Relaxed point defects in Y2Mg3N4 (P63/mmc)

Each is one defect in a periodic cell, named by the atoms that it adds and removes. Nearby atoms may have rearranged, and its site needn't be the most stable one. Unless it was free, the lattice is the bulk crystal's, which may come from another functional.

One interstitial N atom (Mg42N57Y28, charge +1, atomic moments summing to 1.4 μB), loosely relaxed in r2SCAN:
127
Lattice="1.7316 8.9975 0 8.6579 2.9992 0 3.4631 0 -23.3432" pbc="T T T"
Y 6.957 7.869 -22.067
Y 7.03 2.024 -22.044
Y 5.2 4.973 -21.991
Y 12.102 5.001 -21.978
Y 10.417 7.983 -21.995
Y 12.154 10.977 -21.984
Y 8.69 4.983 -21.949
N 7.164 9.778 -20.756
N 6.91 3.995 -20.555
N 10.369 3.975 -20.566
N 5.204 7.012 -20.555
N 8.685 6.964 -20.561
N 12.122 7.041 -20.569
N 10.402 9.995 -20.559
N 4.746 1.332 -19.814
Mg 8.618 3.003 -19.561
Mg 6.939 6.022 -19.564
Mg 10.414 5.981 -19.555
Mg 8.85 8.869 -19.576
Mg 12.111 9.003 -19.577
Mg 5.166 3.356 -19.454
Mg 4.926 8.869 -19.479
Mg 5.131 1.056 -17.624
N 8.619 9.021 -17.554
N 8.646 3.006 -17.497
N 6.921 6.007 -17.5
N 10.371 6.011 -17.494
Mg 8.641 7.011 -17.452
N 5.144 8.982 -17.465
N 12.097 9.012 -17.512
Mg 10.368 10.014 -17.469
N 5.181 3.076 -17.446
Mg 3.422 4.025 -17.362
Mg 6.94 4.019 -17.384
Mg 10.357 4.02 -17.388
Mg 5.187 6.982 -17.415
Mg 8.602 9.033 -15.467
Mg 5.187 2.987 -15.419
Mg 8.651 2.989 -15.423
Mg 6.921 6.014 -15.426
Mg 10.359 6.011 -15.42
Mg 5.209 9.015 -15.428
Mg 12.099 9.028 -15.433
N 3.443 4.012 -14.528
N 6.922 4.006 -14.517
N 10.377 4.01 -14.521
N 5.185 7.006 -14.518
N 8.638 7.016 -14.523
N 6.913 10.008 -14.474
N 10.37 10.007 -14.521
Y 3.452 2.007 -13.089
Y 6.917 2.006 -13.086
Y 5.186 5.007 -13.097
Y 8.649 5.002 -13.089
Y 6.921 8.007 -13.087
Y 10.374 8.011 -13.104
Y 12.121 11.009 -13.089
N 5.185 3.009 -11.689
N 8.656 3.006 -11.689
N 3.457 6.007 -11.696
N 6.923 6.002 -11.689
N 10.383 6.005 -11.689
N 5.188 9.002 -11.685
N 8.655 9.003 -11.687
Y 1.727 1.001 -10.27
Y 3.459 4.005 -10.275
Y 6.92 4.001 -10.272
Y 5.19 6.998 -10.273
Y 8.657 7.002 -10.273
Y 6.924 10.002 -10.269
Y 10.387 9.998 -10.272
N 3.466 2.001 -8.868
N 6.93 2 -8.868
N 5.198 5 -8.865
N 8.66 4.999 -8.864
N 3.466 7.998 -8.865
N 6.928 8 -8.868
N 10.393 8 -8.866
Mg 5.199 2.997 -7.928
Mg 8.661 2.997 -7.929
Mg 3.468 5.997 -7.929
Mg 6.931 6 -7.93
Mg 10.397 5.999 -7.929
Mg 5.199 8.998 -7.928
Mg 8.662 8.997 -7.93
Mg 3.475 1.994 -5.886
N 1.742 2.993 -5.871
N 5.207 2.994 -5.871
N 8.67 2.993 -5.871
Mg 5.207 4.992 -5.896
Mg 8.669 4.992 -5.901
N 3.474 5.992 -5.872
N 6.938 5.992 -5.873
Mg 3.474 7.991 -5.893
Mg 6.935 7.991 -5.89
Mg 10.401 7.99 -5.892
N 5.205 8.993 -5.871
N 8.668 8.991 -5.873
Mg 8.67 10.99 -5.885
Mg 1.745 2.98 -3.823
Mg 5.214 2.989 -3.824
Mg 8.681 2.992 -3.823
Mg 3.48 5.988 -3.827
Mg 6.952 5.98 -3.827
Mg 5.205 8.99 -3.824
Mg 8.673 8.978 -3.83
N 3.481 1.987 -2.859
N 1.75 4.98 -2.857
N 5.218 4.983 -2.853
N 3.487 7.981 -2.854
N 6.947 7.976 -2.861
N 8.681 10.982 -2.861
N 8.677 4.981 -2.848
Y 1.754 0.98 -1.454
Y 3.486 3.99 -1.485
Y 6.946 3.977 -1.47
Y 1.737 6.974 -1.494
Y 5.225 6.974 -1.492
Y 8.679 6.98 -1.474
Y 6.95 9.971 -1.489
N 3.486 5.969 -0.053
N 5.221 8.975 -0.058
N 8.677 8.983 -0.052
N 1.748 2.976 -0.012
N 5.212 2.977 -0.041
N 6.97 5.964 -0.013
N 1.757 8.982 -0.025

One interstitial N atom (Mg42N57Y28, charge +3), loosely relaxed in r2SCAN:
127
Lattice="1.7316 8.9975 0 8.6579 2.9992 0 3.4631 0 -23.3432" pbc="T T T"
N 3.471 0.01 -23.317
N 5.198 2.982 -23.304
N 8.631 2.989 -23.32
N 6.93 6.017 -23.334
N 10.398 5.992 -23.331
N 8.642 9.01 -23.303
Y 7.015 2.056 -22.008
Y 5.174 4.985 -21.984
Y 12.011 5.05 -22.032
Y 6.925 7.881 -22.029
Y 10.384 8.018 -21.981
Y 12.134 10.99 -21.982
Y 8.657 5 -21.923
N 4.955 0.909 -20.487
N 6.929 4.03 -20.531
N 10.381 3.993 -20.531
N 5.189 7.008 -20.529
N 8.669 7.013 -20.527
N 12.143 6.998 -20.518
N 10.412 9.977 -20.531
N 5.777 1.313 -19.717
Mg 8.624 2.993 -19.513
Mg 10.419 5.957 -19.519
Mg 6.959 6.052 -19.513
Mg 4.885 8.828 -19.467
Mg 12.138 9.006 -19.539
Mg 5.22 3.464 -19.417
Mg 9.077 8.767 -19.41
Mg 5.22 1.008 -17.452
N 5.202 3.043 -17.458
N 8.68 3 -17.464
N 6.914 5.986 -17.464
N 10.38 6.002 -17.468
N 5.205 9.003 -17.489
N 8.705 8.968 -17.45
N 12.133 8.995 -17.487
Mg 10.392 4.014 -17.353
Mg 5.206 6.993 -17.366
Mg 3.425 4.005 -17.34
Mg 6.978 4.006 -17.31
Mg 8.64 6.952 -17.312
Mg 10.43 10.025 -17.303
Mg 5.199 2.981 -15.38
Mg 8.681 3.006 -15.381
Mg 3.485 5.993 -15.39
Mg 6.911 5.998 -15.382
Mg 10.393 5.997 -15.384
Mg 5.218 9.005 -15.407
Mg 8.648 9.002 -15.376
N 3.472 3.996 -14.53
N 6.932 3.995 -14.531
N 10.403 4.002 -14.516
N 5.2 7.002 -14.514
N 8.656 6.999 -14.529
N 6.934 9.999 -14.506
N 10.397 9.997 -14.539
Y 3.469 1.995 -13.057
Y 6.933 2.001 -13.056
Y 5.201 4.997 -13.053
Y 8.664 4.999 -13.059
Y 3.477 8 -13.065
Y 6.93 7.999 -13.056
Y 10.397 7.999 -13.061
N 5.205 3.002 -11.681
N 8.666 3.003 -11.684
N 3.471 5.998 -11.687
N 6.935 5.998 -11.683
N 10.396 6.001 -11.686
N 5.202 8.998 -11.678
N 8.671 9 -11.684
Y 1.735 0.999 -10.247
Y 3.467 3.999 -10.247
Y 6.93 4.001 -10.245
Y 5.199 6.999 -10.245
Y 8.663 6.999 -10.248
Y 6.93 9.999 -10.246
Y 10.395 9.998 -10.249
N 6.934 8.001 -8.85
N 10.398 8 -8.85
N 3.471 2.002 -8.848
N 6.935 2.001 -8.85
N 5.2 5.002 -8.846
N 8.667 5.002 -8.848
N 3.471 8 -8.849
Mg 5.203 3.001 -7.914
Mg 8.664 3.002 -7.912
Mg 3.465 6.002 -7.913
Mg 6.933 6.003 -7.915
Mg 10.395 6.003 -7.913
Mg 5.2 9.001 -7.912
Mg 8.664 9.001 -7.915
Mg 3.467 2.004 -5.897
N 1.734 3.002 -5.854
N 5.198 3.004 -5.856
N 8.662 3.004 -5.853
Mg 5.197 5.002 -5.905
Mg 8.661 5.002 -5.899
N 3.465 6.001 -5.855
N 6.927 6.003 -5.857
Mg 3.466 8 -5.893
Mg 6.927 8.002 -5.895
Mg 10.391 7.998 -5.894
N 5.195 9.003 -5.854
N 8.66 9.002 -5.857
Mg 8.663 11.001 -5.893
Mg 1.73 2.989 -3.816
Mg 5.189 3.001 -3.822
Mg 8.669 3.012 -3.816
Mg 3.462 6.002 -3.822
Mg 6.93 5.998 -3.823
Mg 5.182 9.01 -3.816
Mg 8.654 9.002 -3.826
N 3.462 2.009 -2.816
N 1.732 4.997 -2.814
N 5.193 5.003 -2.813
N 8.653 4.999 -2.814
N 3.467 7.998 -2.818
N 6.922 7.999 -2.816
N 8.657 11.001 -2.819
Y 3.465 3.998 -1.472
Y 6.913 3.998 -1.476
Y 1.715 6.994 -1.477
Y 5.187 6.99 -1.476
Y 8.651 7.01 -1.482
Y 6.926 9.994 -1.475
Y 1.727 0.997 -1.427
N 8.658 9 -0.013

One interstitial N atom (Mg42N57Y28, charge -1), loosely relaxed in r2SCAN:
127
Lattice="1.7316 8.9975 0 8.6579 2.9992 0 3.4631 0 -23.3432" pbc="T T T"
N 5.247 3.093 -23.317
N 10.355 6.091 -23.317
N 8.617 9.028 -23.338
N 12.126 3.549 -22.954
Y 5.23 5.058 -21.971
Y 6.904 8.051 -21.967
Y 12.172 11.059 -21.984
Y 6.926 2.043 -21.912
Y 8.669 5.056 -21.927
Y 10.387 8.071 -21.944
Y 12.122 5.206 -21.738
N 5.212 7.084 -20.55
N 6.941 4.072 -20.51
N 8.636 7.074 -20.523
N 10.41 10.076 -20.527
N 5.243 1.107 -20.39
N 10.37 4.106 -20.387
N 12.126 7.136 -20.395
Mg 8.665 3.056 -19.574
Mg 6.933 6.068 -19.572
Mg 8.671 9.049 -19.569
Mg 5.207 9.055 -19.582
Mg 12.133 9.106 -19.582
Mg 5.264 3.11 -19.541
Mg 10.322 6.107 -19.539
Mg 5.205 1.067 -17.612
Mg 3.467 4.065 -17.61
Mg 10.398 4.062 -17.611
N 5.206 3.069 -17.493
N 8.668 3.051 -17.502
Mg 6.945 4.057 -17.484
N 6.928 6.055 -17.501
N 10.386 6.066 -17.492
Mg 5.202 7.061 -17.485
Mg 8.652 7.06 -17.459
N 5.206 9.056 -17.511
N 8.667 9.054 -17.5
N 12.131 9.066 -17.508
Mg 10.396 10.053 -17.506
Mg 5.184 3.028 -15.456
Mg 8.69 3.041 -15.454
Mg 3.468 6.014 -15.457
Mg 10.415 6.022 -15.455
Mg 5.203 9.059 -15.463
Mg 8.648 9.054 -15.452
Mg 6.925 6.03 -15.44
N 3.468 4.022 -14.475
N 6.935 4.026 -14.502
N 10.401 4.027 -14.474
N 5.199 7.025 -14.503
N 8.661 7.027 -14.505
N 6.928 10.029 -14.475
N 10.395 10.025 -14.498
Y 3.474 2.02 -13.079
Y 6.935 2.023 -13.095
Y 5.201 5.012 -13.088
Y 8.667 5.016 -13.09
Y 6.933 8.021 -13.091
Y 10.399 8.017 -13.097
Y 12.132 11.013 -13.096
N 5.206 3.009 -11.668
N 8.665 3.01 -11.679
N 3.476 6.005 -11.679
N 6.933 6.006 -11.676
N 10.392 6.006 -11.672
N 5.201 9.001 -11.673
N 8.664 9.002 -11.68
Y 1.733 0.997 -10.254
Y 3.47 3.995 -10.254
Y 6.937 3.993 -10.258
Y 5.2 6.996 -10.259
Y 8.665 6.997 -10.264
Y 6.931 9.986 -10.257
Y 10.397 9.993 -10.271
N 3.472 1.987 -8.854
N 6.939 1.982 -8.877
N 3.467 7.984 -8.875
N 10.4 7.99 -8.877
N 5.207 4.984 -8.846
N 8.669 4.987 -8.846
N 6.934 7.985 -8.848
Mg 5.22 2.957 -7.9
Mg 8.665 2.952 -7.887
Mg 3.453 5.989 -7.897
Mg 6.942 5.981 -7.911
Mg 10.401 5.997 -7.894
Mg 5.178 8.971 -7.896
Mg 8.685 8.984 -7.895
N 5.201 2.958 -5.851
Mg 5.215 4.951 -5.892
Mg 8.666 4.951 -5.866
N 3.481 5.946 -5.86
N 6.939 5.958 -5.85
Mg 6.923 7.955 -5.868
N 8.662 8.942 -5.858
Mg 3.472 1.959 -5.844
N 1.737 2.946 -5.843
N 8.662 2.956 -5.839
N 5.2 8.96 -5.848
Mg 3.47 7.95 -5.734
Mg 10.401 7.946 -5.741
Mg 8.663 10.944 -5.739
Mg 1.736 2.906 -3.77
Mg 5.197 2.962 -3.783
Mg 8.66 2.957 -3.769
Mg 3.547 5.905 -3.813
Mg 6.934 5.943 -3.779
Mg 8.604 8.902 -3.809
Mg 5.203 8.955 -3.776
N 1.743 4.876 -2.957
N 3.497 7.905 -2.964
N 8.625 10.904 -2.96
N 3.459 1.934 -2.824
N 5.231 4.937 -2.827
N 8.657 4.928 -2.801
N 6.929 7.939 -2.84
Y 1.747 6.804 -1.613
Y 1.696 0.954 -1.367
Y 3.48 3.939 -1.406
Y 6.965 3.96 -1.384
Y 5.201 6.956 -1.424
Y 8.641 6.954 -1.381
Y 6.942 9.97 -1.439
N 1.744 8.463 -0.396
N 5.252 2.984 -0.013
N 3.516 5.92 -0.034
N 8.621 8.918 -0.034

One interstitial N atom (Mg42N57Y28, charge -3), relaxed in r2SCAN:
127
Lattice="1.7316 8.9975 0 8.6579 2.9992 0 3.4631 0 -23.3432" pbc="T T T"
Y 5.199 5.003 -21.959
Y 8.655 5.005 -21.952
Y 12.112 4.997 -21.95
Y 6.926 7.994 -21.958
Y 10.406 7.997 -21.956
Y 12.124 10.994 -21.961
Y 6.919 1.994 -21.734
N 5.022 0.899 -20.773
N 6.922 4.208 -20.755
N 10.57 9.892 -20.758
N 10.365 4.002 -20.512
N 5.198 7.002 -20.53
N 8.678 7.016 -20.511
N 12.132 6.976 -20.512
Mg 6.92 5.998 -19.621
Mg 10.388 5.997 -19.583
Mg 5.201 8.99 -19.627
Mg 12.127 9.008 -19.623
Mg 5.211 2.99 -19.53
Mg 8.62 2.989 -19.536
Mg 8.685 9.011 -19.528
N 6.914 1.989 -19.139
Mg 5.394 1.107 -17.635
Mg 6.916 3.783 -17.628
Mg 5.196 7.001 -17.581
N 5.33 9.022 -17.554
Mg 10.202 10.11 -17.624
Mg 10.501 4.009 -17.537
Mg 3.392 4.094 -17.529
N 6.878 5.871 -17.548
N 10.391 5.996 -17.502
Mg 8.612 6.888 -17.526
N 12.037 9.104 -17.549
N 8.794 3.085 -17.352
N 5.046 3.081 -17.346
N 8.664 8.825 -17.344
Mg 6.888 5.909 -15.478
Mg 5.289 9.012 -15.482
Mg 12.063 9.072 -15.479
Mg 5.144 3.019 -15.389
Mg 8.701 3.03 -15.391
Mg 10.391 5.995 -15.436
Mg 8.662 8.94 -15.387
N 5.192 6.998 -14.477
N 3.437 4.014 -14.398
N 6.917 3.994 -14.388
N 10.414 4.011 -14.402
N 8.651 6.966 -14.399
N 6.93 9.991 -14.386
N 10.388 10.005 -14.386
Y 6.926 2.002 -13.057
Y 5.186 5.004 -13.062
Y 3.479 8.01 -13.063
Y 6.93 7.982 -13.063
Y 3.46 1.992 -13.049
Y 8.656 5.006 -13.049
Y 10.4 7.996 -13.048
N 5.187 3.002 -11.609
N 8.662 2.998 -11.612
N 3.468 6.001 -11.619
N 6.918 6 -11.614
N 10.388 5.995 -11.6
N 5.195 8.989 -11.614
N 8.652 8.992 -11.612
Y 1.728 0.998 -10.219
Y 3.463 4 -10.219
Y 6.923 3.997 -10.227
Y 5.193 6.997 -10.224
Y 8.66 7.004 -10.222
Y 6.929 9.995 -10.222
Y 10.391 9.998 -10.225
N 3.465 1.998 -8.807
N 6.929 1.999 -8.822
N 5.197 4.997 -8.813
N 8.657 4.998 -8.815
N 3.463 7.995 -8.816
N 6.927 7.997 -8.813
N 10.39 7.999 -8.816
Mg 5.205 2.999 -7.863
Mg 8.657 2.997 -7.86
Mg 3.461 6 -7.859
Mg 6.926 5.998 -7.863
Mg 10.384 6.005 -7.863
Mg 5.193 8.99 -7.863
Mg 8.661 9.002 -7.86
Mg 3.464 1.998 -5.804
N 1.733 2.998 -5.825
N 5.193 2.998 -5.825
N 8.658 3 -5.823
Mg 5.194 4.997 -5.767
Mg 8.659 4.998 -5.769
N 3.463 5.997 -5.823
N 6.926 5.999 -5.825
Mg 3.464 7.996 -5.752
Mg 6.926 7.998 -5.77
Mg 10.388 7.997 -5.75
N 5.195 8.999 -5.824
N 8.657 8.998 -5.823
Mg 8.659 10.997 -5.744
Mg 1.739 2.991 -3.759
Mg 5.184 2.998 -3.758
Mg 8.666 3.005 -3.757
Mg 3.464 5.99 -3.757
Mg 6.926 5.998 -3.762
Mg 5.197 9.007 -3.759
Mg 8.65 9 -3.757
N 3.462 1.997 -2.857
N 1.732 4.987 -2.911
N 5.191 4.992 -2.9
N 8.663 4.997 -2.896
N 3.47 8.001 -2.91
N 6.924 8 -2.896
N 8.648 10.998 -2.914
Y 1.744 1.005 -1.39
Y 3.465 3.988 -1.393
Y 6.931 4.002 -1.427
Y 1.735 7.001 -1.434
Y 5.196 6.999 -1.427
Y 8.661 7.001 -1.43
Y 6.918 10.005 -1.395
N 1.703 3.013 -0.054
N 3.453 6.003 -0.12
N 6.921 5.994 -0.1
N 5.197 8.966 -0.051
N 8.664 9 -0.123
N 10.383 11.985 -0.121
N 5.22 3.015 -0.049

One interstitial N atom (Mg42N57Y28, charge +2, atomic moments summing to 0.7 μB), loosely relaxed in r2SCAN:
127
Lattice="1.7316 8.9975 0 8.6579 2.9992 0 3.4631 0 -23.3432" pbc="T T T"
Y 6.952 7.872 -22.064
Y 7.034 2.03 -22.048
Y 5.197 4.976 -21.995
Y 12.094 5.008 -21.982
Y 10.415 7.987 -21.996
Y 12.153 10.979 -21.992
Y 8.685 4.986 -21.947
N 7.163 9.794 -20.708
N 10.369 3.976 -20.561
N 8.682 6.967 -20.56
N 12.125 7.042 -20.564
N 10.398 9.992 -20.555
N 6.908 3.994 -20.549
N 5.201 7.018 -20.549
N 4.755 1.313 -19.777
Mg 8.614 2.996 -19.563
Mg 6.943 6.023 -19.567
Mg 10.416 5.979 -19.558
Mg 8.875 8.85 -19.565
Mg 12.11 9.004 -19.582
Mg 5.167 3.384 -19.462
Mg 4.888 8.845 -19.478
Mg 5.142 1.044 -17.605
N 8.654 2.996 -17.496
N 5.182 3.076 -17.457
N 6.922 5.996 -17.498
N 10.373 6.013 -17.493
N 5.139 8.98 -17.469
N 8.62 9.012 -17.546
N 12.106 9.015 -17.512
Mg 6.956 4.01 -17.375
Mg 10.352 4.027 -17.374
Mg 5.198 6.974 -17.393
Mg 8.642 7.002 -17.43
Mg 10.371 10.008 -17.446
Mg 3.417 4.026 -17.344
Mg 8.609 9.026 -15.455
Mg 5.187 2.986 -15.41
Mg 8.655 2.983 -15.414
Mg 6.923 6.006 -15.415
Mg 10.361 6.009 -15.412
Mg 5.206 9.014 -15.416
Mg 12.102 9.027 -15.422
N 3.447 4.01 -14.546
N 6.923 4.001 -14.534
N 10.379 4.007 -14.534
N 5.187 7.005 -14.535
N 8.64 7.013 -14.534
N 6.914 10.007 -14.495
N 10.372 10.002 -14.529
Y 3.453 2.005 -13.09
Y 6.919 2.002 -13.089
Y 5.188 5.004 -13.097
Y 8.651 5 -13.09
Y 6.923 8.004 -13.09
Y 10.376 8.007 -13.104
Y 12.12 11.006 -13.088
N 5.188 3.007 -11.698
N 8.657 3.004 -11.696
N 3.46 6.004 -11.704
N 6.923 6 -11.698
N 10.384 6.003 -11.697
N 5.189 9.001 -11.695
N 8.656 9.001 -11.696
Y 1.728 1 -10.273
Y 3.46 4.003 -10.279
Y 6.921 4.001 -10.276
Y 5.192 6.998 -10.276
Y 8.658 7.001 -10.276
Y 6.925 9.999 -10.273
Y 10.386 9.997 -10.275
N 3.468 2.001 -8.868
N 6.93 2 -8.868
N 5.199 5 -8.865
N 8.661 4.999 -8.864
N 3.467 7.998 -8.865
N 6.929 7.999 -8.868
N 10.394 7.998 -8.866
Mg 5.2 2.998 -7.937
Mg 8.662 2.997 -7.938
Mg 3.467 5.998 -7.939
Mg 6.931 6 -7.938
Mg 10.397 5.998 -7.937
Mg 5.199 8.998 -7.937
Mg 8.662 8.997 -7.937
Mg 3.473 1.996 -5.897
N 1.742 2.994 -5.873
N 5.207 2.996 -5.874
N 8.669 2.996 -5.874
Mg 5.204 4.995 -5.909
Mg 8.666 4.995 -5.909
N 3.473 5.993 -5.876
N 6.937 5.995 -5.875
Mg 3.471 7.993 -5.903
Mg 6.933 7.994 -5.899
Mg 10.398 7.992 -5.902
N 5.204 8.994 -5.873
N 8.668 8.993 -5.874
Mg 8.669 10.993 -5.896
Mg 1.744 2.981 -3.821
Mg 5.212 2.991 -3.824
Mg 8.681 2.997 -3.822
Mg 3.479 5.992 -3.828
Mg 6.948 5.984 -3.826
Mg 5.199 8.992 -3.822
Mg 8.672 8.982 -3.827
N 3.479 1.992 -2.858
N 1.751 4.984 -2.854
N 5.215 4.986 -2.851
N 3.484 7.983 -2.854
N 6.944 7.981 -2.86
N 8.679 10.988 -2.858
N 8.674 4.985 -2.849
Y 1.749 0.982 -1.45
Y 3.484 3.99 -1.486
Y 6.945 3.986 -1.472
Y 1.734 6.978 -1.496
Y 5.22 6.978 -1.49
Y 8.677 6.984 -1.476
Y 6.948 9.973 -1.49
N 8.676 8.988 -0.051
N 1.75 2.98 -0.008
N 5.205 2.982 -0.036
N 3.484 5.982 -0.045
N 6.971 5.965 -0.007
N 1.756 8.988 -0.016
N 5.215 8.981 -0.045

One interstitial N atom (Mg42N57Y28, charge -2, atomic moments summing to 0.7 μB), relaxed in r2SCAN:
127
Lattice="1.7316 8.9975 0 8.6579 2.9992 0 3.4631 0 -23.3432" pbc="T T T"
Y 5.2 4.998 -21.957
Y 6.929 7.999 -21.954
Y 10.398 7.997 -21.951
Y 12.117 10.996 -21.958
Y 6.925 1.997 -21.865
Y 8.657 5.002 -21.948
Y 12.117 5 -21.947
N 5.061 0.923 -20.749
N 6.923 4.138 -20.733
N 10.505 9.927 -20.735
N 10.369 3.998 -20.52
N 5.191 6.997 -20.537
N 8.668 7.011 -20.516
N 12.13 6.984 -20.519
Mg 6.919 5.993 -19.613
Mg 10.389 5.998 -19.576
Mg 5.197 8.99 -19.616
Mg 12.119 9.006 -19.614
Mg 5.227 2.976 -19.529
Mg 8.627 2.99 -19.52
Mg 8.672 9.028 -19.525
N 6.93 1.996 -19.007
Mg 5.325 1.065 -17.576
Mg 6.928 3.839 -17.579
Mg 5.194 6.996 -17.56
Mg 10.253 10.087 -17.578
Mg 10.486 4.015 -17.512
Mg 3.41 4.074 -17.518
N 6.889 5.897 -17.541
N 10.393 6.002 -17.498
Mg 8.622 6.909 -17.514
N 5.296 9.01 -17.541
N 12.054 9.078 -17.541
N 5.076 3.06 -17.365
N 8.786 3.078 -17.35
N 8.66 8.856 -17.359
Mg 6.899 5.93 -15.463
Mg 5.264 9.003 -15.462
Mg 12.077 9.054 -15.463
Mg 5.156 3.014 -15.385
Mg 8.698 3.026 -15.379
Mg 10.391 5.999 -15.428
Mg 8.663 8.951 -15.382
N 5.194 6.998 -14.482
N 3.442 4.015 -14.42
N 6.919 3.997 -14.401
N 10.416 4.009 -14.416
N 8.651 6.97 -14.418
N 6.929 9.991 -14.403
N 10.391 10.002 -14.401
Y 6.93 2 -13.056
Y 5.187 5.004 -13.06
Y 3.478 8.007 -13.057
Y 6.93 7.985 -13.058
Y 3.46 1.993 -13.049
Y 8.661 5.005 -13.048
Y 10.403 7.997 -13.049
N 5.19 3.001 -11.621
N 8.662 2.999 -11.621
N 3.467 6.002 -11.626
N 6.923 5.998 -11.626
N 10.389 5.999 -11.61
N 5.197 8.992 -11.622
N 8.656 8.992 -11.623
Y 1.728 0.999 -10.228
Y 3.466 4 -10.228
Y 6.923 3.998 -10.232
Y 5.197 6.996 -10.232
Y 8.656 7.003 -10.229
Y 6.93 9.994 -10.231
Y 10.39 9.999 -10.231
N 3.465 1.998 -8.816
N 6.929 1.999 -8.825
N 5.197 4.998 -8.819
N 8.658 4.998 -8.82
N 3.465 7.996 -8.822
N 6.927 7.997 -8.817
N 10.391 7.999 -8.822
Mg 5.201 3 -7.873
Mg 8.658 2.997 -7.871
Mg 3.461 6 -7.87
Mg 6.926 5.998 -7.872
Mg 10.387 6.003 -7.873
Mg 5.194 8.993 -7.872
Mg 8.66 9.001 -7.87
Mg 3.463 1.999 -5.817
N 1.732 2.999 -5.83
N 5.193 3 -5.83
N 8.658 3 -5.829
Mg 5.194 4.999 -5.794
Mg 8.658 4.998 -5.796
N 3.463 5.999 -5.828
N 6.926 5.999 -5.829
Mg 3.463 7.998 -5.784
Mg 6.927 7.998 -5.795
Mg 10.389 7.998 -5.783
N 5.195 8.999 -5.829
N 8.658 8.999 -5.829
Mg 8.658 10.998 -5.778
Mg 1.735 2.995 -3.77
Mg 5.188 2.999 -3.77
Mg 8.66 3.002 -3.769
Mg 3.464 5.995 -3.768
Mg 6.924 5.999 -3.771
Mg 5.195 9.002 -3.77
Mg 8.653 8.999 -3.769
N 3.462 1.998 -2.856
N 1.732 4.991 -2.886
N 5.191 4.995 -2.877
N 8.658 4.997 -2.875
N 3.465 8.001 -2.886
N 6.925 7.999 -2.875
N 8.649 10.996 -2.888
Y 1.734 1.003 -1.413
Y 3.461 3.994 -1.412
Y 6.93 3.998 -1.426
Y 1.732 6.999 -1.426
Y 5.191 6.999 -1.427
Y 8.661 7 -1.428
Y 6.922 10.002 -1.413
N 1.718 3 -0.054
N 8.645 2.99 -0.094
N 3.456 6.004 -0.091
N 6.918 5.996 -0.079
N 5.192 8.985 -0.051
N 8.66 8.991 -0.091
N 5.199 3.005 -0.05

One interstitial Y atom (Mg42N56Y29, charge +3), loosely relaxed in r2SCAN:
127
Lattice="1.7316 8.9975 0 8.6579 2.9992 0 3.4631 0 -23.3432" pbc="T T T"
Y 12.174 5.062 -22.09
Y 7.022 8.005 -22.079
Y 6.98 2.028 -22.036
Y 5.236 5.01 -22.016
Y 8.687 5.038 -22.003
Y 10.424 8.011 -21.987
Y 12.15 11.002 -22.011
N 5.338 1.084 -20.643
N 6.944 4.033 -20.552
N 10.439 3.995 -20.499
N 5.213 7.022 -20.507
N 8.687 7.023 -20.507
N 12.163 6.983 -20.549
N 10.466 10.04 -20.517
Mg 8.577 3.078 -19.668
Mg 12.147 8.884 -19.67
Mg 5.253 3.012 -19.619
Mg 6.92 5.984 -19.592
Mg 10.43 5.997 -19.593
Y 5.413 9.096 -19.587
Mg 8.724 9.085 -19.588
Mg 12.078 10.972 -18.114
Mg 8.649 7 -17.649
N 8.728 2.922 -17.519
N 5.183 2.989 -17.527
Mg 6.952 3.918 -17.51
Mg 3.505 4.062 -17.531
N 7.019 5.892 -17.5
N 10.421 6.136 -17.501
N 8.471 8.958 -17.507
N 12.116 9.099 -17.521
N 5.045 8.931 -17.383
Mg 5.11 1.03 -17.163
Mg 10.156 9.855 -17.154
Mg 10.323 4.236 -17.108
Mg 5.381 6.854 -17.088
Mg 8.621 2.978 -15.393
Mg 5.18 3.078 -15.432
Mg 7.094 5.898 -15.409
Mg 3.441 5.979 -15.392
Mg 10.389 6.188 -15.41
Mg 8.53 8.868 -15.39
Mg 5.124 8.971 -15.328
N 10.347 4.051 -14.656
N 5.226 6.952 -14.66
N 10.334 9.955 -14.675
N 6.874 10.003 -14.634
N 3.466 4.037 -14.514
N 6.935 3.971 -14.527
N 8.655 6.988 -14.451
Y 3.454 2.019 -13.107
Y 6.894 1.99 -13.11
Y 5.202 4.995 -13.089
Y 8.675 4.99 -13.065
Y 6.911 7.962 -13.063
Y 10.367 8.003 -13.049
Y 12.098 10.989 -13.05
N 5.173 8.99 -11.761
N 5.193 2.991 -11.745
N 8.669 2.976 -11.75
N 3.463 6.027 -11.74
N 6.924 6.001 -11.718
N 10.401 5.998 -11.72
N 8.643 9.005 -11.73
Y 1.734 1 -10.268
Y 3.462 3.998 -10.269
Y 6.921 3.997 -10.274
Y 5.191 6.993 -10.264
Y 8.655 6.998 -10.258
Y 6.927 9.999 -10.278
Y 10.381 10 -10.262
N 3.471 2.004 -8.909
N 6.932 2.006 -8.905
N 5.203 5.001 -8.908
N 8.664 5 -8.908
N 3.471 8.004 -8.896
N 6.932 8.003 -8.902
N 10.398 8.002 -8.902
Mg 5.205 3.006 -7.929
Mg 8.67 3.009 -7.927
Mg 3.474 6.005 -7.927
Mg 6.936 6.001 -7.926
Mg 10.402 6.004 -7.927
Mg 5.209 9.006 -7.928
Mg 8.664 9.007 -7.928
Mg 3.487 2.013 -5.878
N 1.755 3.013 -5.884
N 5.218 3.013 -5.884
N 8.68 3.013 -5.883
Mg 5.216 5.011 -5.874
Mg 8.682 5.01 -5.875
N 3.485 6.012 -5.883
N 6.949 6.01 -5.884
Mg 3.487 8.012 -5.883
Mg 6.95 8.009 -5.879
Mg 10.412 8.011 -5.883
N 5.219 9.012 -5.883
N 8.68 9.012 -5.884
Mg 8.681 11.011 -5.882
Mg 1.764 3.022 -3.838
Mg 5.231 3.015 -3.836
Mg 8.688 3.014 -3.836
Mg 3.492 6.021 -3.837
Mg 6.964 6.009 -3.838
Mg 5.229 9.017 -3.839
Mg 8.694 9.022 -3.839
N 3.504 2.021 -2.868
N 1.771 5.021 -2.865
N 5.235 5.019 -2.872
N 8.698 5.02 -2.87
N 3.503 8.018 -2.867
N 6.966 8.018 -2.869
N 8.696 11.015 -2.865
Y 1.769 1.019 -1.507
Y 3.507 4.018 -1.498
Y 6.956 4.012 -1.487
Y 1.763 7.021 -1.487
Y 5.243 7.01 -1.511
Y 8.693 7.033 -1.508
Y 6.96 10.013 -1.493
N 0.054 0.025 -0.043
N 1.774 3.038 -0.05
N 5.254 3.03 -0.031
N 3.516 6.023 -0.028
N 6.973 6.023 -0.027
N 5.247 9.007 -0.04
N 8.7 9.023 -0.027
